Relaxed structures: TiNbAu

Hydrostatic pressure was applied to TiNbAu. The atoms and the lattice relaxed at each pressure.

TiNbAu (P4/nmm), relaxed in LDA (VASP):
{"group": "P4/nmm", "origin": 2, "cell": {"a": 3.277, "c": 9.14}, "sites": [["Au", "2c", 0.25, 0.25, 0.0892], ["Nb", "2c", 0.25, 0.25, 0.4181], ["Ti", "2c", 0.25, 0.25, 0.7585]]}

TiNbAu (P4/nmm), relaxed in r2SCAN+SOC (our DFT code):
{"group": "P4/nmm", "origin": 2, "cell": {"a": 3.339, "c": 9.243}, "sites": [["Au", "2c", 0.25, 0.25, 0.0896], ["Nb", "2c", 0.25, 0.25, 0.419], ["Ti", "2c", 0.25, 0.25, 0.7603]]}

TiNbAu (P4/nmm), relaxed in SCAN+rVV10 (VASP):
{"group": "P4/nmm", "origin": 2, "cell": {"a": 3.326, "c": 9.146}, "sites": [["Au", "2c", 0.25, 0.25, 0.0893], ["Nb", "2c", 0.25, 0.25, 0.4194], ["Ti", "2c", 0.25, 0.25, 0.7622]]}

TiNbAu (P4/nmm), at 4 GPa, relaxed in r2SCAN (our DFT code):
{"group": "P4/nmm", "origin": 2, "cell": {"a": 3.309, "c": 9.22}, "sites": [["Au", "2c", 0.25, 0.25, 0.0896], ["Nb", "2c", 0.25, 0.25, 0.4186], ["Ti", "2c", 0.25, 0.25, 0.7589]]}

TiNbAu (P4/nmm), at 4 GPa, relaxed in PBEsol (our DFT code):
{"group": "P4/nmm", "origin": 2, "cell": {"a": 3.279, "c": 9.148}, "sites": [["Au", "2c", 0.25, 0.25, 0.089], ["Nb", "2c", 0.25, 0.25, 0.4182], ["Ti", "2c", 0.25, 0.25, 0.7585]]}

TiNbAu (P4/nmm), at 4 GPa, relaxed in r2SCAN+SOC (our DFT code):
{"group": "P4/nmm", "origin": 2, "cell": {"a": 3.309, "c": 9.19}, "sites": [["Au", "2c", 0.25, 0.25, 0.0892], ["Nb", "2c", 0.25, 0.25, 0.4186], ["Ti", "2c", 0.25, 0.25, 0.7601]]}

TiNbAu (P4/nmm), at 4 GPa, relaxed in SCAN+rVV10 (VASP):
{"group": "P4/nmm", "origin": 2, "cell": {"a": 3.3, "c": 9.092}, "sites": [["Au", "2c", 0.25, 0.25, 0.0889], ["Nb", "2c", 0.25, 0.25, 0.419], ["Ti", "2c", 0.25, 0.25, 0.7617]]}

TiNbAu (P4/nmm), at 4 GPa, relaxed in HSE06 (our DFT code):
{"group": "P4/nmm", "origin": 2, "cell": {"a": 3.298, "c": 9.236}, "sites": [["Au", "2c", 0.25, 0.25, 0.0901], ["Nb", "2c", 0.25, 0.25, 0.4189], ["Ti", "2c", 0.25, 0.25, 0.7567]]}

TiNbAu (P4/nmm), at 8 GPa, relaxed in r2SCAN (our DFT code):
{"group": "P4/nmm", "origin": 2, "cell": {"a": 3.282, "c": 9.17}, "sites": [["Au", "2c", 0.25, 0.25, 0.0894], ["Nb", "2c", 0.25, 0.25, 0.4183], ["Ti", "2c", 0.25, 0.25, 0.7586]]}

TiNbAu (P4/nmm), at 8 GPa, relaxed in PBEsol (our DFT code):
{"group": "P4/nmm", "origin": 2, "cell": {"a": 3.254, "c": 9.099}, "sites": [["Au", "2c", 0.25, 0.25, 0.0888], ["Nb", "2c", 0.25, 0.25, 0.4179], ["Ti", "2c", 0.25, 0.25, 0.7582]]}

TiNbAu (P4/nmm), at 8 GPa, relaxed in r2SCAN+SOC (our DFT code):
{"group": "P4/nmm", "origin": 2, "cell": {"a": 3.282, "c": 9.142}, "sites": [["Au", "2c", 0.25, 0.25, 0.0889], ["Nb", "2c", 0.25, 0.25, 0.4182], ["Ti", "2c", 0.25, 0.25, 0.7598]]}

TiNbAu (P4/nmm), at 8 GPa, relaxed in SCAN+rVV10 (VASP):
{"group": "P4/nmm", "origin": 2, "cell": {"a": 3.277, "c": 9.034}, "sites": [["Au", "2c", 0.25, 0.25, 0.0887], ["Nb", "2c", 0.25, 0.25, 0.4188], ["Ti", "2c", 0.25, 0.25, 0.7612]]}

TiNbAu (P4/nmm), at 8 GPa, relaxed in HSE06 (our DFT code):
{"group": "P4/nmm", "origin": 2, "cell": {"a": 3.271, "c": 9.188}, "sites": [["Au", "2c", 0.25, 0.25, 0.0899], ["Nb", "2c", 0.25, 0.25, 0.4185], ["Ti", "2c", 0.25, 0.25, 0.7566]]}

TiNbAu (P4/nmm), at 16 GPa, relaxed in r2SCAN (our DFT code):
{"group": "P4/nmm", "origin": 2, "cell": {"a": 3.235, "c": 9.081}, "sites": [["Au", "2c", 0.25, 0.25, 0.089], ["Nb", "2c", 0.25, 0.25, 0.4178], ["Ti", "2c", 0.25, 0.25, 0.7581]]}

TiNbAu (P4/nmm), at 16 GPa, relaxed in PBEsol (our DFT code):
{"group": "P4/nmm", "origin": 2, "cell": {"a": 3.209, "c": 9.012}, "sites": [["Au", "2c", 0.25, 0.25, 0.0887], ["Nb", "2c", 0.25, 0.25, 0.4174], ["Ti", "2c", 0.25, 0.25, 0.7576]]}

TiNbAu (P4/nmm), at 16 GPa, relaxed in LDA (VASP):
{"group": "P4/nmm", "origin": 2, "cell": {"a": 3.185, "c": 8.964}, "sites": [["Au", "2c", 0.25, 0.25, 0.089], ["Nb", "2c", 0.25, 0.25, 0.4171], ["Ti", "2c", 0.25, 0.25, 0.757]]}

TiNbAu (P4/nmm), at 16 GPa, relaxed in r2SCAN+SOC (our DFT code):
{"group": "P4/nmm", "origin": 2, "cell": {"a": 3.236, "c": 9.055}, "sites": [["Au", "2c", 0.25, 0.25, 0.0887], ["Nb", "2c", 0.25, 0.25, 0.4177], ["Ti", "2c", 0.25, 0.25, 0.7591]]}

TiNbAu (P4/nmm), at 16 GPa, relaxed in SCAN+rVV10 (VASP):
{"group": "P4/nmm", "origin": 2, "cell": {"a": 3.234, "c": 8.945}, "sites": [["Au", "2c", 0.25, 0.25, 0.0882], ["Nb", "2c", 0.25, 0.25, 0.4183], ["Ti", "2c", 0.25, 0.25, 0.7607]]}

TiNbAu (P4/nmm), at 16 GPa, relaxed in HSE06 (our DFT code):
{"group": "P4/nmm", "origin": 2, "cell": {"a": 3.219, "c": 9.135}, "sites": [["Au", "2c", 0.25, 0.25, 0.0896], ["Nb", "2c", 0.25, 0.25, 0.4177], ["Ti", "2c", 0.25, 0.25, 0.7559]]}
